Crystal record: SrLi4P2 (Cmmm)

SrLi4P2 was modelled from CaAg4P2 (Cmmm; itself a constructed crystal) by replacing Ag by Li, then replacing Ca by Sr.

Method
VASP relaxed the cell in r2SCAN+D3(BJ), with PBE PAW potentials (Li_sv, P, Sr_sv), a 520 eV cutoff, Gaussian smearing of 0.1 eV. That geometry also served for RPA@r2SCAN (VASP). A copy was also relaxed with rev-vdW-DF2 (Quantum ESPRESSO).

Computing times, on virtual CPUs of a shared Intel Xeon server
Method | k-points | One run
r2SCAN+D3(BJ) (VASP) | 10×10×10 | not given
r2SCAN+D3(BJ) (GPAW) | 10×10×10 | 5.5 min on 8 CPUs
rev-vdW-DF2 (Quantum ESPRESSO) | 10×10×10 | not given
RPA@r2SCAN (VASP) | n/a | not given
One run is the wall time to compute the 7-atom cell from scratch, at fixed geometry with those k-points, plus any analysis of its bands, orbitals and charges, which differs between methods. The RPA's time for a cell covers about twenty starts of its program, on the primitive cell and several k-meshes, which count as one run.

The formation energy's elemental references include orthorhombic P. The RPA's numerical error is about 5 meV per atom in a crystal with a clear gap and 15 in one without, or at times three times that, so it doesn't resolve smaller differences. The density of states is a broadened average over interpolated bands, and can be 20% or more from the value at the Fermi level itself.

Properties
Property | Method and value
Formation energy (eV/atom) | r2SCAN+D3(BJ) gives −0.728, rev-vdW-DF2 gives −0.653, RPA@r2SCAN gives −0.679
Volume per atom (Å³) | r2SCAN+D3(BJ) gives 18.52, rev-vdW-DF2 gives 18.95
Density of states at E_F (states/eV per atom) | r2SCAN+D3(BJ) gives 0.09, rev-vdW-DF2 gives 0.11

It has no band gap in r2SCAN+D3(BJ).

Structure
The crystal is orthorhombic (Cmmm). Its primitive cell in JSON:
{"lattice_angstrom": [[2.0865, -7.4344, 0.0], [2.0865, 7.4344, 0.0], [0.0, 0.0, 4.1781]], "species": ["P", "P", "Sr", "Li", "Li", "Li", "Li"], "fractional": [[0.5796, 0.4204, 0.5], [0.4204, 0.5796, 0.5], [0.0, 0.0, 0.0], [0.6687, 0.3313, 0.0], [0.3313, 0.6687, 0.0], [0.8285, 0.1715, 0.5], [0.1715, 0.8285, 0.5]]}